Relaxed structures from a DFT study of C at the Σ9 (221)[1-10] symmetric tilt grain boundary in bcc Mo

They can include metastable forms and reference structures, such as a clean host or a free molecule. Learned potentials proposed many of the starting structures, and made any amorphous part.

A slab (1 C and 144 Mo atoms), relaxed in r2SCAN with the first 21 atoms held:
145
Lattice="6.6838 6.6838 0 -6.6838 6.6838 0 0 0 37.46" pbc="T T F"
Mo -2.228 5.254 17.166
Mo 2.228 5.254 17.166
Mo 0 11.938 17.166
Mo -4.456 6.879 17.912
Mo 0 6.879 17.912
Mo 4.456 6.879 17.912
Mo 0 1.674 18.195
Mo -2.228 8.359 18.195
Mo 2.228 8.358 18.195
Mo 0 4.345 19.529
Mo -2.228 5.859 19.489
Mo 2.228 5.86 19.489
Mo -2.228 11.029 19.529
Mo 2.228 11.029 19.529
Mo 0 12.543 19.489
Mo -2.228 2.831 19.951
Mo 2.228 2.831 19.951
Mo 0 9.515 19.951
Mo 0 1.417 20.765
Mo -2.228 8.102 20.765
Mo 2.228 8.101 20.765
C 2.237 4.174 6.29
Mo -0.011 0.899 6.486
Mo -2.215 7.582 6.486
Mo 2.228 7.647 6.485
Mo 2.229 2.311 6.903
Mo -2.225 2.338 6.955
Mo 0 9.021 6.954
Mo 0.028 3.85 7.336
Mo -2.254 10.534 7.335
Mo 2.229 10.525 7.418
Mo -2.2 5.316 7.841
Mo -0.026 12.001 7.841
Mo 2.229 5.365 7.864
Mo -4.455 6.72 8.316
Mo -0.009 6.792 8.344
Mo 4.466 6.792 8.344
Mo 0.02 1.581 8.851
Mo -2.247 8.265 8.851
Mo 2.229 8.282 8.875
Mo 2.228 3.045 9.431
Mo -2.209 3.069 9.398
Mo -0.018 9.753 9.398
Mo -4.455 4.558 9.904
Mo 0.012 4.557 9.899
Mo 4.445 4.557 9.899
Mo -2.223 6.039 10.454
Mo 2.228 6.062 10.497
Mo -0.003 12.723 10.454
Mo -4.455 7.533 10.984
Mo -0.006 7.541 10.98
Mo 4.463 7.541 10.98
Mo 0.001 2.344 11.53
Mo -2.228 9.027 11.53
Mo 2.228 9.032 11.539
Mo -2.226 3.833 12.047
Mo -0.001 10.517 12.047
Mo 2.228 3.834 12.055
Mo -4.455 5.323 12.559
Mo -0.006 5.32 12.566
Mo 4.463 5.32 12.566
Mo 0.001 0.124 13.095
Mo -2.228 6.807 13.095
Mo 2.228 6.805 13.09
Mo -4.456 8.282 13.627
Mo 0 8.282 13.628
Mo 4.457 8.282 13.628
Mo -0.001 3.093 14.127
Mo -2.227 9.777 14.127
Mo 2.228 9.777 14.128
Mo -2.23 4.566 14.648
Mo 2.228 4.567 14.646
Mo 0.002 11.25 14.648
Mo -4.456 6.061 15.195
Mo 0 6.061 15.195
Mo 4.457 6.061 15.195
Mo 0.002 0.857 15.713
Mo -2.229 7.541 15.713
Mo 2.228 7.542 15.716
Mo -2.227 2.339 16.264
Mo 2.228 2.339 16.263
Mo -0.001 9.023 16.264
Mo 0 3.827 16.751
Mo -2.228 10.511 16.75
Mo 2.228 10.511 16.751
Mo -4.455 6.591 21.271
Mo 0.001 6.591 21.27
Mo 4.456 6.591 21.27
Mo -2.226 5.025 21.813
Mo 2.229 5.025 21.813
Mo 0.001 11.709 21.813
Mo 0.002 3.574 22.231
Mo -2.227 10.258 22.231
Mo 2.229 10.257 22.232
Mo -4.454 8.778 22.796
Mo 0.002 8.778 22.796
Mo 4.457 8.778 22.796
Mo 0.002 0.629 23.35
Mo -2.226 7.313 23.35
Mo 2.23 7.313 23.35
Mo -4.454 5.811 23.848
Mo 0.002 5.81 23.848
Mo 4.458 5.811 23.848
Mo -2.226 4.325 24.363
Mo 2.23 4.325 24.363
Mo 0.002 11.009 24.363
Mo 0.003 2.848 24.899
Mo -2.226 9.532 24.899
Mo 2.23 9.532 24.899
Mo -4.453 8.042 25.414
Mo 0.003 8.042 25.414
Mo 4.458 8.042 25.414
Mo -2.225 6.549 25.932
Mo 2.231 6.549 25.932
Mo 0.003 13.233 25.932
Mo -4.453 5.061 26.487
Mo 0.003 5.06 26.487
Mo 4.459 5.061 26.487
Mo -2.225 3.57 27.019
Mo 2.231 3.57 27.019
Mo 0.003 10.254 27.019
Mo 0.003 2.081 27.551
Mo -2.225 8.765 27.551
Mo 2.231 8.765 27.551
Mo -4.452 7.27 28.062
Mo 0.003 7.27 28.062
Mo 4.46 7.27 28.062
Mo -2.224 5.794 28.597
Mo 2.232 5.794 28.597
Mo 0.004 12.478 28.597
Mo 0.004 4.313 29.168
Mo -2.224 10.997 29.168
Mo 2.232 10.997 29.168
Mo -2.224 2.855 29.607
Mo 2.232 2.855 29.607
Mo 0.004 9.539 29.607
Mo 0.004 1.388 30.043
Mo -2.224 8.072 30.043
Mo 2.232 8.072 30.043
Mo -4.452 6.561 30.513
Mo 0.004 6.561 30.513
Mo 4.46 6.561 30.513
Mo -2.224 5.134 30.97
Mo 2.232 5.134 30.97
Mo 0.004 11.818 30.97

A slab (1 C and 144 Mo atoms), relaxed in r2SCAN with the first 21 atoms held:
145
Lattice="6.6838 6.6838 0 -6.6838 6.6838 0 0 0 37.46" pbc="T T F"
Mo -2.228 5.254 17.166
Mo 2.228 5.254 17.166
Mo 0 11.938 17.166
Mo -4.456 6.879 17.912
Mo 0 6.879 17.912
Mo 4.456 6.879 17.912
Mo 0 1.674 18.195
Mo -2.228 8.359 18.195
Mo 2.228 8.358 18.195
Mo 0 4.345 19.529
Mo -2.228 5.859 19.489
Mo 2.228 5.86 19.489
Mo -2.228 11.029 19.529
Mo 2.228 11.029 19.529
Mo 0 12.543 19.489
Mo -2.228 2.831 19.951
Mo 2.228 2.831 19.951
Mo 0 9.515 19.951
Mo 0 1.417 20.765
Mo -2.228 8.102 20.765
Mo 2.228 8.101 20.765
Mo 0.001 0.931 6.494
Mo -2.227 7.615 6.494
Mo 2.229 7.615 6.494
Mo -2.227 2.352 6.952
Mo 2.228 2.352 6.952
Mo 0.001 9.036 6.952
Mo 0.001 3.866 7.424
Mo -2.227 10.55 7.424
Mo 2.229 10.55 7.424
Mo -2.227 5.333 7.859
Mo 2.228 5.333 7.859
Mo 0.001 12.016 7.859
Mo -4.455 6.794 8.299
Mo 0.001 6.794 8.299
Mo 4.456 6.794 8.299
Mo 0 1.59 8.868
Mo -2.227 8.274 8.868
Mo 2.228 8.274 8.868
Mo -2.227 3.067 9.406
Mo 2.228 3.067 9.406
Mo 0.001 9.751 9.406
Mo -4.455 4.558 9.911
Mo 0 4.558 9.911
Mo 4.456 4.558 9.911
Mo -2.228 6.051 10.45
Mo 2.228 6.051 10.45
Mo 0 12.735 10.45
Mo -4.455 7.54 10.977
Mo 0.001 7.54 10.977
Mo 4.456 7.54 10.977
Mo 0 2.346 11.538
Mo -2.228 9.029 11.538
Mo 2.228 9.029 11.538
Mo -2.228 3.834 12.051
Mo 2.228 3.834 12.051
Mo 0 10.518 12.051
Mo -4.455 5.327 12.56
Mo 0 5.327 12.56
Mo 4.456 5.327 12.56
Mo 0 0.124 13.098
Mo -2.228 6.808 13.098
Mo 2.228 6.808 13.098
Mo -4.455 8.285 13.627
Mo 0 8.285 13.627
Mo 4.456 8.285 13.627
Mo 0 3.095 14.129
Mo -2.228 9.779 14.129
Mo 2.228 9.778 14.129
Mo -2.228 4.569 14.645
Mo 2.228 4.569 14.645
Mo 0 11.252 14.645
Mo -4.456 6.06 15.197
Mo 0 6.06 15.197
Mo 4.456 6.06 15.197
Mo 0 0.858 15.712
Mo -2.228 7.542 15.712
Mo 2.228 7.543 15.712
Mo -2.228 2.339 16.265
Mo 2.228 2.339 16.265
Mo 0 9.023 16.265
Mo 0 3.828 16.749
Mo -2.228 10.512 16.748
Mo 2.228 10.511 16.749
Mo -4.456 6.592 21.267
Mo 0.001 6.593 21.267
Mo 4.457 6.591 21.264
Mo -2.228 5.027 21.814
Mo 2.228 5.026 21.813
Mo 0.003 11.711 21.814
Mo -0.002 3.575 22.228
Mo -2.225 10.261 22.225
Mo 2.231 10.26 22.23
Mo -4.452 8.781 22.796
Mo -0.001 8.782 22.794
Mo 4.457 8.779 22.793
Mo 0.001 0.629 23.348
Mo -2.228 7.315 23.349
Mo 2.232 7.314 23.345
Mo 0 5.813 23.847
Mo 4.458 5.809 23.844
Mo -4.454 5.812 23.851
Mo -2.228 4.328 24.366
Mo 2.229 4.323 24.357
Mo 0.005 11.009 24.366
Mo 0.003 2.849 24.894
Mo -2.223 9.527 24.914
Mo 2.228 9.534 24.898
Mo -4.456 8.035 25.418
Mo 0.006 8.04 25.409
Mo 4.457 8.043 25.412
Mo 2.232 6.55 25.928
Mo -2.225 6.556 25.938
Mo 0.002 13.231 25.933
Mo -4.45 5.062 26.508
Mo -0.002 5.06 26.476
Mo 4.459 5.06 26.48
Mo -2.228 3.573 27.01
Mo 2.227 3.564 27.014
Mo 0.015 10.255 27.028
Mo 0.001 2.072 27.539
Mo -2.216 8.772 27.525
Mo 2.228 8.765 27.537
Mo -4.468 7.29 28.071
Mo 0.009 7.283 28.057
Mo 4.464 7.266 28.052
Mo -2.218 5.811 28.594
Mo 2.236 5.79 28.58
Mo -0.004 12.468 28.598
Mo -0.009 4.328 29.139
Mo -2.224 10.959 29.137
Mo 2.279 11.007 29.218
Mo -2.235 2.812 29.58
Mo 2.213 2.845 29.578
Mo 0.029 9.541 29.607
Mo 2.246 8.081 30.047
Mo -0.05 1.432 30.071
Mo -2.237 8.018 30.125
Mo 0.108 6.547 30.52
Mo 4.458 6.542 30.503
Mo -4.624 6.601 30.578
Mo 2.223 5.1 30.955
Mo -0.079 11.8 30.992
Mo -2.104 5.199 31.064
C -2.9 6.838 31.667

A slab (1 C and 143 Mo atoms), relaxed in r2SCAN with the first 21 atoms held:
144
Lattice="6.6838 6.6838 0 -6.6838 6.6838 0 0 0 37.46" pbc="T T F"
Mo -2.228 5.254 17.166
Mo 2.228 5.254 17.166
Mo 0 11.938 17.166
Mo -4.456 6.879 17.912
Mo 0 6.879 17.912
Mo 4.456 6.879 17.912
Mo 0 1.674 18.195
Mo -2.228 8.359 18.195
Mo 2.228 8.358 18.195
Mo 0 4.345 19.529
Mo -2.228 5.859 19.489
Mo 2.228 5.86 19.489
Mo -2.228 11.029 19.529
Mo 2.228 11.029 19.529
Mo 0 12.543 19.489
Mo -2.228 2.831 19.951
Mo 2.228 2.831 19.951
Mo 0 9.515 19.951
Mo 0 1.417 20.765
Mo -2.228 8.102 20.765
Mo 2.228 8.101 20.765
Mo -0.001 0.927 6.494
Mo -2.228 7.611 6.494
Mo 2.227 7.61 6.494
Mo -2.228 2.348 6.952
Mo 2.228 2.348 6.952
Mo 0 9.032 6.952
Mo 0 3.863 7.424
Mo -2.228 10.546 7.424
Mo 2.228 10.546 7.424
Mo -2.228 5.329 7.859
Mo 2.228 5.329 7.859
Mo 0 12.013 7.859
Mo -4.456 6.79 8.299
Mo 0 6.79 8.299
Mo 4.455 6.79 8.299
Mo 0 1.586 8.869
Mo -2.228 8.27 8.869
Mo 2.228 8.27 8.869
Mo -2.228 3.064 9.407
Mo 2.228 3.064 9.406
Mo 0 9.748 9.407
Mo -4.456 4.555 9.911
Mo 0 4.555 9.911
Mo 4.456 4.555 9.911
Mo -2.228 6.048 10.45
Mo 2.228 6.048 10.45
Mo 0 12.732 10.45
Mo -4.456 7.537 10.978
Mo 0 7.537 10.978
Mo 4.456 7.537 10.978
Mo 0 2.343 11.538
Mo -2.228 9.027 11.538
Mo 2.228 9.027 11.538
Mo -2.228 3.832 12.051
Mo 2.228 3.832 12.051
Mo 0 10.515 12.051
Mo -4.456 5.324 12.56
Mo 0 5.324 12.56
Mo 4.456 5.324 12.56
Mo 0 0.122 13.099
Mo -2.228 6.805 13.099
Mo 2.228 6.806 13.099
Mo -4.456 8.283 13.627
Mo 0 8.283 13.627
Mo 4.456 8.283 13.627
Mo 0 3.093 14.129
Mo -2.228 9.777 14.129
Mo 2.228 9.777 14.129
Mo -2.228 4.567 14.645
Mo 2.228 4.567 14.645
Mo 0 11.251 14.645
Mo -4.456 6.058 15.197
Mo 0 6.058 15.197
Mo 4.456 6.058 15.197
Mo 0 0.858 15.713
Mo -2.228 7.541 15.712
Mo 2.228 7.541 15.712
Mo -2.228 2.339 16.265
Mo 2.228 2.338 16.265
Mo 0 9.022 16.265
Mo 0 3.827 16.749
Mo -2.228 10.511 16.749
Mo 2.227 10.511 16.75
Mo -4.454 6.591 21.265
Mo 0.001 6.595 21.268
Mo 4.454 6.592 21.267
Mo -2.227 5.028 21.813
Mo 2.229 5.028 21.814
Mo 0 11.71 21.813
Mo 0.001 3.579 22.229
Mo -2.225 10.261 22.231
Mo 2.229 10.261 22.232
Mo -4.455 8.781 22.791
Mo 0.002 8.782 22.797
Mo 4.454 8.78 22.791
Mo -0.003 0.634 23.341
Mo -2.225 7.316 23.348
Mo 2.23 7.318 23.351
Mo -4.461 5.816 23.848
Mo 0.002 5.812 23.846
Mo 4.463 5.817 23.848
Mo -2.227 4.328 24.363
Mo 2.23 4.331 24.36
Mo 0.003 11.014 24.368
Mo -0.004 2.841 24.889
Mo -2.223 9.537 24.894
Mo 2.226 9.537 24.901
Mo -4.456 8.043 25.407
Mo 4.455 8.046 25.424
Mo 0.007 8.05 25.416
Mo -2.222 6.552 25.921
Mo 2.231 6.562 25.931
Mo 0.003 13.234 25.948
Mo -4.453 5.059 26.483
Mo 0.004 5.06 26.483
Mo 4.462 5.07 26.483
Mo -2.227 3.564 27.018
Mo 2.211 3.574 26.997
Mo -0.001 10.264 27.043
Mo -2.225 8.759 27.535
Mo 0.007 2.077 27.551
Mo 2.221 8.781 27.576
Mo -4.435 7.278 28.043
Mo 0.006 7.291 28.052
Mo 4.466 7.253 28.078
Mo -2.208 5.789 28.576
Mo 2.218 5.836 28.596
Mo 0.036 12.493 28.634
Mo -2.344 10.942 29.075
Mo 2.27 11.02 29.134
Mo 0.005 4.314 29.158
Mo -2.223 2.828 29.61
Mo 2.196 2.866 29.604
Mo -0.033 9.678 29.691
Mo 0.035 1.407 30.023
Mo -2.266 8.038 30.015
Mo 2.23 8.099 30.037
C -0.722 11.537 30.371
Mo 4.578 6.381 30.533
Mo -4.372 6.612 30.477
Mo -0.01 6.613 30.503
Mo -2.18 5.123 30.946
Mo 2.189 5.187 30.953

A slab (1 C and 143 Mo atoms), relaxed in r2SCAN with the first 21 atoms held:
144
Lattice="6.6838 6.6838 0 -6.6838 6.6838 0 0 0 37.46" pbc="T T F"
Mo -2.228 5.254 17.166
Mo 2.228 5.254 17.166
Mo 0 11.938 17.166
Mo -4.456 6.879 17.912
Mo 0 6.879 17.912
Mo 4.456 6.879 17.912
Mo 0 1.674 18.195
Mo -2.228 8.359 18.195
Mo 2.228 8.358 18.195
Mo 0 4.345 19.529
Mo -2.228 5.859 19.489
Mo 2.228 5.86 19.489
Mo -2.228 11.029 19.529
Mo 2.228 11.029 19.529
Mo 0 12.543 19.489
Mo -2.228 2.831 19.951
Mo 2.228 2.831 19.951
Mo 0 9.515 19.951
Mo 0 1.417 20.765
Mo -2.228 8.102 20.765
Mo 2.228 8.101 20.765
Mo 0 0.93 6.494
Mo -2.228 7.614 6.494
Mo 2.228 7.613 6.494
Mo -2.228 2.35 6.952
Mo 2.228 2.35 6.952
Mo 0 9.034 6.952
Mo 0 3.865 7.424
Mo -2.228 10.549 7.424
Mo 2.228 10.549 7.424
Mo -2.228 5.331 7.859
Mo 2.228 5.331 7.859
Mo 0 12.015 7.859
Mo -4.456 6.792 8.3
Mo 0 6.793 8.299
Mo 4.456 6.793 8.3
Mo 0 1.589 8.869
Mo -2.228 8.272 8.869
Mo 2.228 8.273 8.869
Mo -2.228 3.066 9.406
Mo 2.228 3.066 9.407
Mo 0 9.75 9.406
Mo -4.456 4.557 9.911
Mo 0 4.557 9.911
Mo 4.456 4.557 9.911
Mo -2.228 6.05 10.45
Mo 2.228 6.05 10.45
Mo 0 12.734 10.45
Mo -4.456 7.539 10.978
Mo 0 7.539 10.978
Mo 4.456 7.539 10.978
Mo 0 2.345 11.538
Mo -2.228 9.028 11.538
Mo 2.228 9.028 11.538
Mo -2.228 3.833 12.051
Mo 2.228 3.833 12.051
Mo 0 10.517 12.051
Mo -4.456 5.326 12.56
Mo 0 5.326 12.56
Mo 4.456 5.326 12.56
Mo 0 0.123 13.098
Mo -2.228 6.807 13.099
Mo 2.228 6.807 13.099
Mo -4.456 8.284 13.627
Mo 0 8.284 13.627
Mo 4.456 8.284 13.627
Mo 0 3.094 14.129
Mo -2.228 9.778 14.129
Mo 2.228 9.778 14.129
Mo -2.228 4.568 14.645
Mo 2.228 4.568 14.645
Mo 0 11.252 14.645
Mo -4.456 6.06 15.197
Mo 0 6.059 15.197
Mo 4.456 6.06 15.197
Mo 0 0.859 15.713
Mo -2.228 7.542 15.712
Mo 2.228 7.542 15.712
Mo -2.228 2.339 16.264
Mo 2.228 2.339 16.265
Mo 0 9.023 16.265
Mo 0 3.828 16.75
Mo -2.227 10.511 16.748
Mo 2.227 10.511 16.749
Mo -4.455 6.587 21.263
Mo 0.002 6.593 21.271
Mo 4.452 6.59 21.264
Mo -2.229 5.025 21.813
Mo 2.229 5.029 21.812
Mo 0.001 11.711 21.812
Mo -0.001 3.578 22.233
Mo -2.224 10.262 22.225
Mo 2.225 10.257 22.233
Mo -4.457 8.78 22.784
Mo 0.005 8.782 22.796
Mo 4.453 8.782 22.797
Mo -0.011 0.625 23.33
Mo -2.228 7.311 23.345
Mo 2.23 7.318 23.358
Mo 0.006 5.81 23.846
Mo -4.462 5.809 23.851
Mo 4.459 5.816 23.858
Mo -2.226 4.322 24.359
Mo 2.229 4.331 24.357
Mo 0.006 11.005 24.374
Mo 0 2.833 24.887
Mo -2.226 9.537 24.869
Mo 2.227 9.536 24.913
Mo -4.495 8.027 25.373
Mo 0.004 8.049 25.419
Mo 4.462 8.039 25.42
Mo -2.216 6.535 25.917
Mo 2.225 6.567 25.948
Mo 0.004 13.206 25.972
Mo -4.442 5.059 26.489
Mo 0.013 5.059 26.488
Mo 4.466 5.055 26.49
Mo -2.199 3.562 27.02
Mo 2.208 3.582 26.999
Mo 0.009 10.242 27.108
Mo -2.369 8.727 27.382
Mo 0.01 2.069 27.56
Mo 2.28 8.779 27.56
Mo -4.457 7.253 28.056
Mo 0.02 7.341 28.122
Mo 4.477 7.252 28.07
Mo -2.177 5.827 28.584
Mo 2.251 5.805 28.587
Mo 0.044 12.488 28.704
C -0.934 9.224 28.77
Mo -2.162 10.973 29.105
Mo 2.286 11.022 29.134
Mo 0.026 4.346 29.185
Mo -2.173 2.872 29.617
Mo 2.251 2.861 29.585
Mo 0.032 1.381 30.032
Mo -2.194 8.034 30.005
Mo 2.292 8.034 30.074
Mo 0.402 9.711 30.118
Mo -4.416 6.599 30.497
Mo 4.478 6.552 30.484
Mo 0.062 6.58 30.589
Mo 2.279 5.115 30.939
Mo -2.175 5.18 30.948

A slab (143 Mo atoms), relaxed in r2SCAN with the first 21 atoms held:
143
Lattice="6.6838 6.6838 0 -6.6838 6.6838 0 0 0 37.46" pbc="T T F"
Mo -2.228 5.254 17.166
Mo 2.228 5.254 17.166
Mo 0 11.938 17.166
Mo -4.456 6.879 17.912
Mo 0 6.879 17.912
Mo 4.456 6.879 17.912
Mo 0 1.674 18.195
Mo -2.228 8.359 18.195
Mo 2.228 8.358 18.195
Mo 0 4.345 19.529
Mo -2.228 5.859 19.489
Mo 2.228 5.86 19.489
Mo -2.228 11.029 19.529
Mo 2.228 11.029 19.529
Mo 0 12.543 19.489
Mo -2.228 2.831 19.951
Mo 2.228 2.831 19.951
Mo 0 9.515 19.951
Mo 0 1.417 20.765
Mo -2.228 8.102 20.765
Mo 2.228 8.101 20.765
Mo 0 0.929 6.494
Mo -2.228 7.613 6.494
Mo 2.228 7.613 6.494
Mo -2.228 2.35 6.952
Mo 2.228 2.35 6.952
Mo 0 9.034 6.952
Mo 0 3.865 7.424
Mo -2.228 10.549 7.424
Mo 2.228 10.549 7.424
Mo -2.228 5.331 7.859
Mo 2.228 5.331 7.859
Mo 0 12.015 7.859
Mo -4.456 6.792 8.299
Mo 0 6.792 8.299
Mo 4.456 6.792 8.299
Mo 0 1.588 8.868
Mo -2.228 8.272 8.868
Mo 2.228 8.272 8.868
Mo -2.228 3.066 9.406
Mo 2.228 3.066 9.406
Mo 0 9.75 9.406
Mo -4.456 4.557 9.911
Mo 0 4.557 9.911
Mo 4.456 4.557 9.911
Mo -2.228 6.05 10.45
Mo 2.228 6.05 10.45
Mo 0 12.734 10.45
Mo -4.456 7.539 10.977
Mo 0 7.539 10.977
Mo 4.456 7.539 10.977
Mo 0 2.344 11.538
Mo -2.228 9.028 11.538
Mo 2.228 9.028 11.538
Mo -2.228 3.833 12.051
Mo 2.228 3.833 12.051
Mo 0 10.517 12.051
Mo -4.456 5.326 12.56
Mo 0 5.326 12.56
Mo 4.456 5.326 12.56
Mo 0 0.123 13.098
Mo -2.228 6.807 13.098
Mo 2.228 6.807 13.098
Mo -4.456 8.284 13.627
Mo 0 8.284 13.627
Mo 4.456 8.284 13.627
Mo 0 3.094 14.129
Mo -2.228 9.778 14.129
Mo 2.228 9.778 14.129
Mo -2.228 4.568 14.645
Mo 2.228 4.568 14.645
Mo 0 11.252 14.645
Mo -4.456 6.059 15.197
Mo 0 6.059 15.197
Mo 4.456 6.059 15.197
Mo 0 0.858 15.713
Mo -2.228 7.542 15.712
Mo 2.228 7.542 15.712
Mo -2.228 2.339 16.265
Mo 2.228 2.339 16.265
Mo 0 9.023 16.264
Mo 0 3.827 16.749
Mo -2.227 10.511 16.748
Mo 2.228 10.511 16.748
Mo -4.453 6.588 21.265
Mo 0.001 6.589 21.266
Mo 4.455 6.588 21.265
Mo -2.229 5.023 21.813
Mo 2.233 5.023 21.813
Mo 0.002 11.71 21.816
Mo 0.002 3.575 22.235
Mo -2.223 10.257 22.229
Mo 2.226 10.257 22.229
Mo -4.455 8.777 22.793
Mo 0.002 8.777 22.794
Mo 4.459 8.777 22.793
Mo 0.002 0.628 23.337
Mo -2.225 7.311 23.348
Mo 2.23 7.311 23.348
Mo 0.003 5.805 23.841
Mo -4.46 5.813 23.855
Mo 4.465 5.813 23.855
Mo -2.231 4.325 24.361
Mo 2.237 4.325 24.361
Mo 0.003 11.005 24.37
Mo 0.003 2.836 24.894
Mo -2.224 9.529 24.893
Mo 2.23 9.529 24.893
Mo -4.458 8.036 25.41
Mo 0.003 8.037 25.418
Mo 4.465 8.036 25.41
Mo -2.221 6.549 25.929
Mo 2.228 6.549 25.929
Mo 0.003 13.222 25.968
Mo 0.004 5.041 26.478
Mo -4.461 5.054 26.498
Mo 4.469 5.053 26.498
Mo -2.228 3.564 27.011
Mo 2.236 3.564 27.01
Mo 0.004 10.25 27.026
Mo -2.239 8.763 27.536
Mo 2.248 8.763 27.536
Mo 0.004 2.062 27.568
Mo -4.441 7.26 28.061
Mo 0.004 7.28 28.064
Mo 4.45 7.26 28.061
Mo -2.22 5.79 28.581
Mo 2.229 5.79 28.581
Mo 0.004 12.468 28.696
Mo 0.005 4.311 29.139
Mo -2.192 10.998 29.136
Mo 2.201 10.998 29.137
Mo -2.227 2.872 29.595
Mo 2.236 2.872 29.595
Mo 0.004 9.515 29.555
Mo 0.005 1.379 30.016
Mo -2.245 8.063 30.033
Mo 2.254 8.063 30.032
Mo 0.005 6.536 30.505
Mo -4.372 6.609 30.479
Mo 4.382 6.611 30.479
Mo -2.215 5.109 30.948
Mo 2.225 5.109 30.947

A slab (144 Mo atoms), relaxed in r2SCAN with the first 21 atoms held:
144
Lattice="6.6838 6.6838 0 -6.6838 6.6838 0 0 0 37.46" pbc="T T F"
Mo -2.228 5.254 17.166
Mo 2.228 5.254 17.166
Mo 0 11.938 17.166
Mo -4.456 6.879 17.912
Mo 0 6.879 17.912
Mo 4.456 6.879 17.912
Mo 0 1.674 18.195
Mo -2.228 8.359 18.195
Mo 2.228 8.358 18.195
Mo 0 4.345 19.529
Mo -2.228 5.859 19.489
Mo 2.228 5.86 19.489
Mo -2.228 11.029 19.529
Mo 2.228 11.029 19.529
Mo 0 12.543 19.489
Mo -2.228 2.831 19.951
Mo 2.228 2.831 19.951
Mo 0 9.515 19.951
Mo 0 1.417 20.765
Mo -2.228 8.102 20.765
Mo 2.228 8.101 20.765
Mo 0 0.929 6.494
Mo -2.228 7.613 6.494
Mo 2.228 7.612 6.494
Mo -2.228 2.35 6.952
Mo 2.228 2.35 6.952
Mo 0 9.034 6.952
Mo 0 3.864 7.424
Mo -2.228 10.548 7.424
Mo 2.228 10.548 7.424
Mo -2.228 5.33 7.859
Mo 2.228 5.331 7.859
Mo 0 12.014 7.859
Mo -4.456 6.792 8.299
Mo 0 6.792 8.299
Mo 4.456 6.792 8.299
Mo 0 1.588 8.868
Mo -2.228 8.272 8.868
Mo 2.228 8.272 8.868
Mo -2.228 3.066 9.406
Mo 2.228 3.066 9.406
Mo 0 9.75 9.406
Mo -4.456 4.557 9.911
Mo 0 4.557 9.911
Mo 4.456 4.557 9.911
Mo -2.228 6.05 10.45
Mo 2.228 6.05 10.45
Mo 0 12.733 10.45
Mo -4.456 7.539 10.977
Mo 0 7.539 10.977
Mo 4.456 7.539 10.977
Mo 0 2.344 11.538
Mo -2.228 9.028 11.538
Mo 2.228 9.028 11.538
Mo -2.228 3.833 12.051
Mo 2.228 3.833 12.051
Mo 0 10.517 12.051
Mo -4.456 5.326 12.56
Mo 0 5.326 12.56
Mo 4.456 5.326 12.56
Mo 0 0.123 13.098
Mo -2.228 6.807 13.098
Mo 2.228 6.807 13.098
Mo -4.456 8.284 13.627
Mo 0 8.284 13.627
Mo 4.456 8.284 13.627
Mo 0 3.094 14.129
Mo -2.228 9.778 14.129
Mo 2.228 9.778 14.129
Mo -2.228 4.568 14.645
Mo 2.228 4.568 14.645
Mo 0 11.252 14.645
Mo -4.456 6.059 15.197
Mo 0 6.059 15.197
Mo 4.456 6.059 15.197
Mo 0 0.858 15.712
Mo -2.228 7.542 15.712
Mo 2.228 7.542 15.712
Mo -2.228 2.338 16.265
Mo 2.228 2.338 16.265
Mo 0 9.022 16.265
Mo 0 3.827 16.749
Mo -2.228 10.512 16.748
Mo 2.228 10.511 16.748
Mo -4.457 6.59 21.269
Mo -0.002 6.59 21.269
Mo 4.455 6.59 21.269
Mo -2.231 5.025 21.812
Mo 2.225 5.025 21.812
Mo -0.003 11.708 21.813
Mo -0.003 3.573 22.231
Mo -2.231 10.257 22.231
Mo 2.225 10.257 22.231
Mo -4.459 8.777 22.796
Mo -0.003 8.777 22.796
Mo 4.453 8.777 22.796
Mo -0.004 0.628 23.349
Mo -2.232 7.312 23.349
Mo 2.224 7.312 23.349
Mo -4.46 5.809 23.847
Mo -0.004 5.809 23.847
Mo 4.451 5.809 23.847
Mo -2.233 4.324 24.362
Mo 2.223 4.324 24.362
Mo -0.005 11.008 24.363
Mo -0.005 2.847 24.899
Mo -2.233 9.531 24.899
Mo 2.223 9.531 24.899
Mo -4.461 8.041 25.413
Mo -0.006 8.041 25.413
Mo 4.45 8.041 25.413
Mo -2.234 6.548 25.931
Mo 2.222 6.548 25.931
Mo -0.006 13.232 25.931
Mo -4.462 5.059 26.486
Mo -0.007 5.059 26.486
Mo 4.449 5.059 26.486
Mo -2.235 3.568 27.018
Mo 2.221 3.569 27.018
Mo -0.007 10.252 27.018
Mo -0.007 2.08 27.55
Mo -2.235 8.764 27.55
Mo 2.221 8.764 27.55
Mo -4.463 7.269 28.061
Mo -0.007 7.269 28.06
Mo 4.448 7.269 28.06
Mo -2.236 5.793 28.596
Mo 2.22 5.793 28.596
Mo -0.008 12.477 28.596
Mo -0.008 4.312 29.167
Mo -2.236 10.996 29.167
Mo 2.22 10.995 29.167
Mo -2.236 2.854 29.606
Mo 2.22 2.854 29.606
Mo -0.008 9.537 29.605
Mo -0.008 1.387 30.042
Mo -2.236 8.071 30.042
Mo 2.22 8.071 30.041
Mo -4.465 6.559 30.512
Mo -0.009 6.56 30.512
Mo 4.448 6.559 30.512
Mo -2.237 5.132 30.968
Mo 2.219 5.133 30.968
Mo -0.009 11.815 30.968
